Relaxed surfaces of ZrTi3Mn8 (P3m1)

Miller indices refer to the conventional cell with roughly a = 4.7 Å, c = 7.8 Å. A slab's termination, or an adsorbate's site, needn't be the most stable one. Unless it was free, the lattice is the bulk crystal's, which may come from another functional.

A (10-10) slab (24 Mn, 9 Ti and 3 Zr atoms), relaxed in PBEsol with the first 12 atoms held:
36
Lattice="4.7183 0 0 0 7.8263 0 0 0 25.9785" pbc="T T F"
Ti 2.359 4.406 11.623
Mn 0 5.838 11.586
Ti 2.359 7.28 11.623
Mn 1.219 1.999 12.281
Mn 3.499 1.999 12.281
Mn 0 3.918 12.985
Mn 0 7.822 12.985
Mn 1.211 5.838 13.684
Mn 3.507 5.838 13.684
Zr 2.359 0.492 14.347
Ti 2.359 3.458 14.347
Mn 0 1.999 14.392
Ti 0 7.376 7.588
Ti 0 4.354 7.665
Mn 2.359 5.934 7.731
Mn 1.155 2.008 8.196
Mn 3.564 2.008 8.196
Mn 2.359 0.026 8.711
Mn 2.359 3.879 8.812
Mn 1.13 5.845 9.604
Mn 3.588 5.845 9.604
Zr 0 0.501 10.25
Mn 2.359 2.002 10.329
Ti 0 3.455 10.28
Mn 2.359 5.835 15.628
Ti 0 4.408 15.678
Ti 0 7.298 15.744
Mn 1.105 1.969 16.382
Mn 3.614 1.969 16.382
Mn 2.359 3.944 17.147
Mn 2.359 7.798 17.203
Mn 1.165 5.825 17.722
Mn 3.553 5.825 17.722
Mn 2.359 1.946 18.223
Ti 0 3.504 18.294
Zr 0 0.349 18.542

A (0001) slab (32 Mn, 12 Ti and 4 Zr atoms), relaxed in PBEsol with the first 22 atoms held:
48
Lattice="4.7183 0 0 0 8.1723 0 0 0 30.6527" pbc="T T F"
Ti 2.359 1.362 11.911
Ti 0 5.448 11.911
Mn 0 1.398 13.342
Mn 1.148 3.387 13.342
Mn 3.57 3.387 13.342
Mn 2.359 5.485 13.342
Mn 1.211 7.473 13.342
Mn 3.507 7.473 13.342
Ti 2.359 1.362 14.785
Ti 0 5.448 14.785
Mn 0 0 15.326
Mn 2.359 4.086 15.326
Zr 0 2.724 15.823
Zr 2.359 6.81 15.823
Mn 1.219 0.704 17.331
Mn 3.499 0.704 17.331
Mn 2.359 2.678 17.331
Mn 1.14 4.79 17.331
Mn 3.578 4.79 17.331
Mn 0 6.765 17.331
Ti 0 2.724 18.789
Ti 2.359 6.81 18.789
Mn 0 8.171 7.915
Zr 2.359 6.678 8.024
Zr 0 2.818 8.061
Mn 1.254 0.737 9.466
Mn 3.464 0.737 9.466
Mn 2.359 2.772 9.515
Mn 1.181 4.747 9.518
Mn 3.537 4.747 9.518
Mn 0 6.698 9.458
Ti 0 2.723 10.947
Ti 2.359 6.818 10.934
Mn 0 0.004 11.416
Mn 2.359 4.081 11.5
Mn 0 0.006 19.189
Mn 2.359 4.078 19.258
Ti 2.359 1.358 19.723
Ti 0 5.446 19.741
Mn 0 1.325 21.167
Mn 1.118 3.35 21.214
Mn 3.6 3.35 21.214
Mn 2.359 5.579 21.229
Mn 1.171 7.515 21.179
Mn 3.547 7.515 21.179
Ti 2.359 1.304 22.418
Ti 0 5.499 22.449
Mn 2.359 4.112 22.757

A (11-22) slab (48 Mn, 18 Ti and 6 Zr atoms), relaxed in PBEsol with the first 24 atoms held:
72
Lattice="8.1723 0 0 0 9.1386 0 0 0 26.4164" pbc="T T F"
Ti 1.362 2.58 11.541
Ti 2.724 7.228 11.588
Mn 3.387 0.72 11.833
Mn 7.473 0.752 11.779
Mn 4.086 3.044 11.82
Mn 4.79 5.39 11.811
Mn 0 7.622 11.825
Mn 0.704 5.349 11.879
Zr 6.81 3.47 12.077
Ti 5.448 8.04 12.077
Mn 1.398 0.127 12.817
Mn 2.678 4.761 12.855
Ti 5.448 1.362 13.561
Ti 6.81 6.01 13.609
Mn 0 1.826 13.841
Mn 0.704 4.172 13.832
Mn 4.086 6.404 13.846
Mn 3.387 8.673 13.8
Mn 4.79 4.131 13.899
Mn 7.473 8.64 13.854
Zr 2.724 2.252 14.097
Ti 1.362 6.822 14.098
Mn 5.485 8.048 14.837
Mn 6.765 3.543 14.876
Ti 2.867 0.431 7.636
Ti 1.331 5.136 7.6
Zr 6.733 6.027 7.775
Mn 7.642 3.407 7.898
Mn 4.851 8.118 7.917
Mn 3.524 3.162 8
Mn 4.13 5.656 7.993
Mn 0.714 7.748 7.96
Mn 0.078 0.808 8.058
Ti 5.578 1.377 8.095
Mn 1.388 2.536 8.626
Mn 2.65 7.232 8.713
Ti 5.506 3.856 9.519
Ti 6.786 8.407 9.618
Mn 3.432 2.015 9.74
Mn 8.114 4.31 9.71
Mn 7.506 1.889 9.833
Mn 4.771 6.517 9.828
Mn 0.607 6.614 9.802
Mn 4.141 8.853 9.793
Ti 1.404 0.124 10.059
Zr 2.685 4.705 10.056
Mn 5.483 1.349 10.835
Mn 6.752 5.969 10.815
Ti 1.396 0.127 15.63
Ti 2.717 4.795 15.607
Mn 4.737 2.97 15.827
Mn 7.522 7.459 15.786
Mn 0.676 2.933 15.902
Mn 0.02 5.214 15.885
Mn 3.411 7.468 15.89
Mn 4.024 0.593 15.951
Zr 6.78 1.03 16.061
Ti 5.482 5.623 16.082
Mn 2.622 2.267 17.049
Mn 1.436 6.815 17.003
Ti 6.778 3.546 17.597
Ti 5.48 8.06 17.588
Mn 4.076 3.876 17.749
Mn 0.67 1.649 17.807
Mn 3.407 6.179 17.758
Mn 8.146 8.444 17.783
Mn 4.896 1.663 17.939
Mn 7.375 6.236 17.9
Ti 1.347 4.372 18.046
Zr 2.69 8.889 18.309
Mn 5.482 5.702 18.551
Mn 6.74 1.117 18.669

A (10-11) slab (24 Mn, 9 Ti and 3 Zr atoms), relaxed in PBEsol with the first 15 atoms held:
36
Lattice="4.7183 0 0 2.3592 8.8288 0 0 0 25.3363" pbc="T T F"
Mn 3.578 7.145 10.592
Mn 5.858 7.145 10.592
Ti 2.359 0.754 11.122
Zr 4.718 4.852 11.725
Mn 4.718 2.04 11.753
Mn 2.359 8.519 12.104
Ti 2.359 3.301 12.452
Mn 2.359 6.167 12.464
Ti 4.718 7.482 13.098
Mn 1.211 1.069 13.612
Mn 3.507 1.069 13.612
Mn 4.718 3.151 13.91
Mn 3.499 5.254 14.214
Mn 5.937 5.254 14.214
Ti 2.359 7.691 14.744
Ti 4.718 2.614 7.782
Zr 2.359 6.93 8.015
Mn 2.359 4.077 8.338
Mn 2.359 1.449 8.631
Ti 4.718 5.296 8.866
Mn 4.718 8.068 8.87
Ti 4.718 0.515 9.558
Mn 1.153 2.957 10.003
Mn 3.566 2.957 10.003
Mn 2.359 5.099 10.188
Mn 2.359 0.153 15.325
Zr 2.359 2.972 15.332
Mn 4.718 6.622 15.827
Mn 4.718 4.287 16.136
Ti 4.718 1.386 16.171
Ti 2.359 5.559 16.748
Mn 3.4 8.023 17.128
Mn 6.037 8.023 17.128
Mn 2.359 1.103 17.401
Mn 1.161 3.114 17.681
Mn 3.557 3.114 17.681

A (10-13) slab (40 Mn, 15 Ti and 5 Zr atoms), relaxed in PBEsol with the first 20 atoms held:
60
Lattice="4.7183 0 0 2.3592 14.5438 0 0 0 25.7463" pbc="T T F"
Ti 2.359 11.813 10.904
Mn 2.359 0.876 11.424
Mn 4.718 4.209 11.65
Mn 2.359 7.545 11.898
Ti 4.718 11.175 12.436
Mn 3.507 13.652 12.553
Mn 5.929 13.652 12.553
Ti 4.718 1.621 12.659
Zr 2.359 3.328 12.801
Mn 2.359 9.764 12.757
Mn 1.219 5.881 12.96
Mn 3.499 5.881 12.96
Ti 4.718 8.369 13.103
Mn 2.359 11.976 13.623
Mn 2.359 0.765 13.849
Mn 4.718 4.101 14.097
Ti 2.359 7.73 14.634
Mn 3.57 10.208 14.751
Mn 5.866 10.208 14.751
Ti 4.718 12.721 14.858
Mn 0 0 7.803
Ti 2.359 3.456 8.093
Mn 1.292 5.955 8.269
Mn 3.426 5.955 8.269
Zr 2.359 10.405 8.296
Mn 4.718 2.105 8.435
Ti 4.718 8.491 8.458
Mn 3.58 12.802 8.621
Mn 5.856 12.802 8.621
Ti 2.359 0.644 8.781
Mn 4.718 4.358 9.091
Mn 2.359 7.734 9.381
Mn 4.718 10.999 9.573
Ti 4.718 0.066 10.265
Mn 1.198 2.557 10.356
Mn 3.52 2.557 10.356
Ti 2.359 5.046 10.459
Zr 4.718 6.755 10.623
Mn 4.718 13.205 10.646
Mn 3.565 9.341 10.701
Mn 5.872 9.341 10.701
Mn 4.718 6.328 14.936
Zr 2.359 14.421 14.977
Mn 1.145 2.412 15.152
Mn 3.574 2.412 15.152
Ti 2.359 4.917 15.268
Mn 4.718 8.525 15.848
Mn 2.359 11.797 16.09
Mn 2.359 0.542 16.414
Ti 4.718 4.36 16.81
Mn 1.286 6.722 16.949
Mn 3.432 6.722 16.949
Ti 2.359 9.153 16.974
Mn 2.359 2.837 17.056
Zr 4.718 11.003 17.261
Mn 3.445 13.538 17.263
Mn 5.992 13.538 17.263
Ti 4.718 1.503 17.437
Mn 2.359 4.742 17.82
Mn 4.718 8.089 17.977

A (01-13) slab (40 Mn, 15 Ti and 5 Zr atoms), relaxed in PBEsol with the first 19 atoms held:
60
Lattice="4.7183 0 0 -2.3592 14.5438 0 0 0 25.8188" pbc="T T F"
Zr 0 4.857 10.945
Mn 2.359 1.195 11.55
Mn 2.359 12.441 11.722
Mn 0 9.151 11.898
Ti 2.359 5.446 12.553
Mn 1.148 2.963 12.679
Mn 3.57 2.963 12.679
Ti 0 0.456 12.777
Mn 0 6.886 12.829
Ti 0 13.341 12.842
Mn -1.14 10.815 12.96
Mn 1.14 10.815 12.96
Zr 2.359 8.301 13.144
Mn 0 4.639 13.749
Mn 2.359 1.341 13.921
Mn 2.359 12.595 14.097
Ti 0 8.89 14.752
Mn 1.211 6.407 14.878
Mn 3.507 6.407 14.878
Mn 0 2.369 7.819
Ti 0 13.051 8.189
Mn -1.097 10.654 8.374
Mn 1.097 10.654 8.374
Ti 0 6.37 8.527
Ti 2.359 8.24 8.509
Mn 1.212 3.951 8.641
Mn 3.507 3.951 8.641
Mn 2.359 14.405 8.554
Zr 2.359 1.401 8.662
Mn 2.359 12.228 9.245
Mn 0 8.964 9.464
Mn 2.359 5.72 9.587
Ti 0 1.996 10.324
Mn -1.154 14.059 10.465
Mn 1.154 14.059 10.465
Ti 0 11.573 10.592
Mn 2.359 3.378 10.674
Mn 1.221 7.383 10.732
Mn 3.497 7.383 10.732
Ti 2.359 9.934 10.683
Ti 2.359 3.89 14.955
Mn 2.359 10.343 15.013
Ti 0 2.231 15.071
Mn -1.232 14.309 15.181
Mn 1.232 14.309 15.181
Zr 0 11.769 15.312
Mn 2.359 8.1 15.976
Mn 0 4.835 16.167
Mn 2.359 1.603 16.412
Ti 2.359 12.279 16.966
Ti 2.359 5.633 17.133
Ti 0 7.412 17.099
Mn -1.067 9.899 17.086
Mn 1.067 9.899 17.086
Mn 0 13.828 17.114
Mn 1.105 3.152 17.26
Mn 3.614 3.152 17.26
Zr 0 0.628 17.68
Mn 0 11.958 17.995
Mn 2.359 8.488 18.071

A (01-12) slab (32 Mn, 12 Ti and 4 Zr atoms), relaxed in PBEsol with the first 18 atoms held:
48
Lattice="4.7183 0 0 0 11.3154 0 0 0 26.0471" pbc="T T F"
Ti 0 1.59 11.077
Mn 2.359 5.351 11.154
Mn 2.359 2.948 11.628
Mn 0 8.612 11.621
Mn 2.359 0.566 12.093
Zr 0 4.275 12.211
Mn 1.219 6.777 12.519
Mn 3.499 6.777 12.519
Ti 2.359 9.278 12.895
Ti 0 10.917 13.152
Mn 1.148 2.081 13.544
Mn 3.57 2.081 13.544
Ti 2.359 4.541 13.903
Mn 0 8.302 13.98
Mn 2.359 0.248 14.447
Mn 0 5.899 14.454
Mn 0 3.517 14.92
Zr 2.359 7.226 15.037
Ti 0 5.112 7.743
Mn 1.254 7.474 7.989
Mn 3.464 7.474 7.989
Ti 2.359 9.852 8.281
Mn 0 2.373 8.617
Mn 2.359 5.7 8.871
Mn 0 11.126 8.929
Mn 0 8.834 9.158
Zr 2.359 1.292 9.288
Mn 1.187 3.796 9.652
Mn 3.531 3.796 9.652
Ti 0 6.327 10.138
Ti 2.359 7.987 10.373
Mn 1.204 10.435 10.71
Mn 3.514 10.435 10.71
Mn 1.133 9.749 15.382
Mn 3.585 9.749 15.382
Ti 0 0.863 15.726
Ti 2.359 2.543 15.908
Mn 1.216 5.062 16.44
Mn 3.503 5.062 16.44
Ti 0 7.468 16.699
Mn 2.359 11.313 16.945
Mn 0 3.256 17.202
Mn 2.359 8.927 17.2
Mn 2.359 6.801 17.612
Mn 1.1 1.411 18.017
Mn 3.618 1.411 18.017
Zr 0 10.14 18.001
Ti 2.359 3.762 18.344

A (20-21) slab (48 Mn, 18 Ti and 6 Zr atoms), relaxed in PBEsol with the first 26 atoms held:
72
Lattice="4.7183 0 0 2.3592 16.1772 0 0 0 26.4085" pbc="T T F"
Mn 2.359 2.759 11.001
Zr 2.359 15.277 11.454
Mn 3.578 8.653 11.812
Mn 5.858 8.653 11.812
Ti 4.718 11.148 11.783
Mn 2.359 0.547 11.879
Mn 2.359 6.536 11.987
Mn 2.359 12.542 12.11
Ti 4.718 1.97 12.203
Mn 1.148 4.44 12.163
Mn 3.57 4.44 12.163
Ti 4.718 13.928 12.509
Mn 2.359 10.331 12.978
Zr 4.718 6.672 13.431
Mn 1.219 0.048 13.789
Mn 3.499 0.048 13.789
Ti 2.359 2.543 13.76
Mn 2.359 8.12 13.856
Mn 2.359 14.108 13.964
Mn 4.718 3.937 14.087
Mn 3.57 12.012 14.139
Mn 5.866 12.012 14.139
Ti 4.718 9.543 14.18
Ti 2.359 5.324 14.486
Mn 4.718 1.726 14.955
Zr 4.718 14.245 15.407
Zr 2.359 0.092 7.393
Mn 3.407 9.842 7.93
Mn 6.03 9.842 7.93
Ti 2.359 12.248 7.909
Mn 4.718 1.469 8.047
Mn 4.718 7.865 8.128
Mn 4.718 13.728 8.312
Ti 2.359 2.929 8.367
Mn 1.09 5.465 8.393
Mn 3.628 5.465 8.393
Ti 2.359 15.032 8.619
Mn 4.718 11.364 8.936
Zr 2.359 7.715 9.343
Mn 1.162 1.068 9.819
Mn 3.557 1.068 9.819
Ti 4.718 3.561 9.837
Mn 4.718 9.136 9.909
Mn 4.718 15.17 9.945
Mn 2.359 4.988 10.094
Ti 2.359 10.559 10.236
Mn 3.5 13.042 10.199
Mn 5.936 13.042 10.199
Ti 4.718 6.387 10.552
Ti 2.359 10.158 15.704
Mn 1.245 7.631 15.783
Mn 3.473 7.631 15.783
Mn 2.359 15.655 15.785
Mn 4.718 5.489 16.033
Mn 4.718 11.542 16.042
Ti 2.359 0.889 16.122
Mn 1.209 3.4 16.101
Mn 3.509 3.4 16.101
Ti 2.359 12.934 16.603
Mn 4.718 9.377 17.003
Zr 2.359 5.575 17.493
Ti 4.718 1.344 17.637
Mn 4.718 7.105 17.577
Mn 3.487 15.113 17.744
Mn 5.95 15.113 17.744
Mn 4.718 13.09 17.838
Mn 2.359 2.717 17.965
Ti 2.359 8.617 18.029
Mn 3.407 11.009 18.013
Mn 6.03 11.009 18.013
Ti 4.718 3.976 18.34
Mn 2.359 0.699 18.656

A (01-11) slab (24 Mn, 9 Ti and 3 Zr atoms), relaxed in PBEsol with the first 12 atoms held:
36
Lattice="4.7183 0 0 -2.3592 8.8288 0 0 0 25.2717" pbc="T T F"
Ti 0 0.776 11.122
Ti 0 5.587 11.683
Mn 0 8.31 11.757
Mn 2.359 1.887 12.079
Mn 2.359 4.315 12.399
Ti 2.359 7.058 12.452
Zr 0 2.958 13.056
Mn 1.148 0.452 13.617
Mn 3.57 0.452 13.617
Mn 0 7.255 13.886
Mn -1.219 5.229 14.15
Mn 1.219 5.229 14.15
Ti 0 7.601 7.603
Ti 2.359 3.861 8.219
Mn 2.359 6.522 8.192
Mn 2.359 8.691 8.455
Mn 0 2.437 8.87
Ti 0 5.228 8.953
Zr 2.359 1.054 9.332
Mn -1.156 7.415 10.031
Mn 1.156 7.415 10.031
Mn 2.359 5.365 10.32
Mn 1.148 3.317 10.528
Mn 3.57 3.317 10.528
Ti 2.359 2.769 14.756
Mn 0 1.376 15.297
Ti 2.359 7.423 15.296
Mn 0 3.806 15.807
Ti 2.359 0.16 16.04
Mn 0 6.163 16.031
Zr 2.359 4.896 16.932
Mn 1.312 2.304 17.09
Mn 3.407 2.304 17.09
Mn 0 0.414 17.368
Mn -1.141 7.364 17.552
Mn 1.141 7.364 17.552

A (11-20) slab (40 Mn, 15 Ti and 5 Zr atoms), relaxed in PBEsol with the first 24 atoms held:
60
Lattice="7.8263 0 0 0 8.1723 0 0 0 25.6558" pbc="T T F"
Mn 1.999 3.382 10.999
Mn 5.838 4.785 11.007
Mn 5.838 0.699 11.07
Mn 1.999 7.468 11.078
Zr 0.492 1.362 12.218
Ti 3.458 1.362 12.218
Mn 5.838 2.688 12.218
Mn 3.918 4.086 12.218
Mn 7.822 4.086 12.218
Mn 1.999 5.494 12.218
Ti 4.406 6.81 12.218
Ti 7.28 6.81 12.218
Mn 5.838 0.699 13.366
Mn 1.999 3.382 13.437
Mn 5.838 4.785 13.429
Mn 1.999 7.468 13.358
Mn 3.918 0 14.577
Mn 7.822 0 14.577
Mn 1.999 1.408 14.577
Ti 4.406 2.724 14.577
Ti 7.28 2.724 14.577
Zr 0.492 5.448 14.577
Ti 3.458 5.448 14.577
Mn 5.838 6.774 14.577
Zr 0.562 1.31 7.361
Mn 0.06 4.029 7.594
Mn 1.893 5.53 7.614
Ti 7.218 6.758 7.626
Ti 3.562 1.452 7.662
Mn 5.985 2.744 7.691
Ti 4.327 6.864 7.659
Mn 3.884 4.185 7.752
Mn 5.87 0.755 8.535
Mn 1.99 7.43 8.521
Mn 1.967 3.334 8.637
Mn 5.81 4.801 8.648
Mn 0.009 0.018 9.785
Mn 1.987 1.399 9.815
Ti 7.304 2.681 9.815
Mn 3.916 0.016 9.88
Ti 4.412 2.751 9.903
Zr 0.473 5.427 9.874
Ti 3.432 5.441 9.88
Mn 5.836 6.802 9.868
Mn 1.979 3.342 15.714
Mn 5.849 4.815 15.704
Mn 5.846 0.616 15.788
Mn 1.971 7.57 15.793
Ti 3.47 1.378 16.907
Mn 5.858 2.64 16.947
Mn 3.946 4.019 16.944
Ti 4.37 6.727 16.922
Mn 0.019 4.171 17.008
Mn 2.002 5.535 16.975
Ti 7.335 6.772 16.968
Zr 0.445 1.453 17.088
Mn 5.717 0.564 17.829
Mn 2.129 3.632 17.915
Mn 5.999 4.58 17.893
Mn 2.032 7.465 17.853

A (10-12) slab (32 Mn, 12 Ti and 4 Zr atoms), relaxed in PBEsol with the first 19 atoms held:
48
Lattice="4.7183 0 0 0 11.3154 0 0 0 25.9208" pbc="T T F"
Mn 0 5.779 10.87
Mn 2.359 2.459 11.275
Mn 0 8.123 11.282
Mn 0 10.461 11.702
Ti 2.359 6.821 11.893
Mn 1.14 4.353 12.236
Mn 3.578 4.353 12.236
Zr 0 1.818 12.576
Ti 2.359 0.117 12.768
Mn 1.211 8.946 13.152
Mn 3.507 8.946 13.152
Ti 0 6.493 13.519
Mn 2.359 2.828 13.697
Mn 2.359 5.172 14.108
Mn 0 10.823 14.102
Mn 2.359 7.51 14.528
Ti 0 3.87 14.719
Mn 1.219 1.402 15.062
Mn 3.499 1.402 15.062
Mn 1.035 3.4 7.691
Mn 3.683 3.4 7.691
Ti 0 1.023 7.957
Mn 2.359 9.052 8.145
Mn 2.359 11.058 8.562
Mn 0 5.588 8.658
Mn 2.359 2.107 8.8
Ti 0 9.688 9.098
Mn 1.242 7.378 9.386
Mn 3.477 7.378 9.386
Zr 2.359 4.845 9.641
Ti 0 3.077 9.986
Mn 1.151 0.577 10.349
Mn 3.568 0.577 10.349
Ti 2.359 9.437 10.718
Zr 2.359 10.187 15.389
Ti 0 8.477 15.626
Mn 1.131 6.019 15.996
Mn 3.587 6.019 15.996
Ti 2.359 3.541 16.242
Mn 0 11.153 16.662
Mn 0 2.242 16.873
Mn 2.359 7.818 16.985
Mn 0 4.442 17.273
Ti 2.359 0.962 17.49
Mn 1.265 9.744 17.782
Mn 3.453 9.744 17.782
Ti 2.359 5.322 18.18
Zr 0 7.241 18.273

A (11-21) slab (40 Mn, 15 Ti and 5 Zr atoms), relaxed in PBEsol with the first 24 atoms held:
60
Lattice="8.1723 0 0 4.0862 8.1742 0 0 0 25.8813" pbc="T T F"
Ti 9.534 6.289 10.862
Mn 4.086 6.808 11.018
Zr 6.81 7.283 11.161
Mn 7.473 4.577 11.545
Mn 6.765 0.553 11.596
Mn 3.387 4.559 11.605
Ti 2.724 1.95 12.018
Mn 8.172 2.389 12.15
Ti 5.448 2.857 12.291
Mn 4.79 0.224 12.688
Mn 9.571 4.227 12.704
Mn 0.704 0.201 12.764
Ti 5.448 5.608 13.12
Mn 8.172 6.127 13.277
Zr 10.896 6.602 13.42
Mn 3.387 3.896 13.803
Mn 7.473 3.878 13.864
Mn 6.765 8.046 13.855
Ti 6.81 1.269 14.276
Mn 4.086 1.708 14.409
Ti 1.362 2.176 14.55
Mn 4.79 7.717 14.947
Mn 5.485 3.547 14.963
Mn 8.876 7.694 15.022
Ti 2.559 3.091 7.677
Mn 7.987 3.682 7.837
Ti 5.251 4.219 8.023
Mn 4.581 1.482 8.372
Mn 8.709 1.794 8.433
Mn 9.562 5.445 8.367
Ti 5.596 7.111 8.645
Zr 10.884 7.946 8.717
Mn 8.217 7.387 8.782
Mn 3.299 5.286 9.218
Mn 2.651 1.188 9.316
Mn 7.442 5.195 9.27
Ti 6.731 2.616 9.832
Mn 4.036 3.076 9.924
Ti 9.491 3.538 10.098
Mn 0.667 0.855 10.416
Mn 4.83 0.838 10.497
Mn 5.447 4.949 10.454
Ti 9.547 4.898 15.405
Mn 4.03 5.45 15.624
Zr 6.802 5.923 15.63
Mn 3.434 3.234 16.131
Mn 7.416 3.167 16.058
Mn 10.83 7.327 16.272
Ti 2.718 0.572 16.562
Mn 8.219 0.876 16.629
Ti 5.478 1.456 16.78
Mn 9.58 2.848 17.245
Mn 8.879 7.02 17.202
Mn 4.903 6.892 17.324
Ti 5.437 4.269 17.58
Mn 8.054 4.821 17.724
Mn 3.394 2.501 18.066
Zr 10.721 5.215 18.106
Mn 7.666 2.805 18.187
Mn 6.793 6.686 18.18
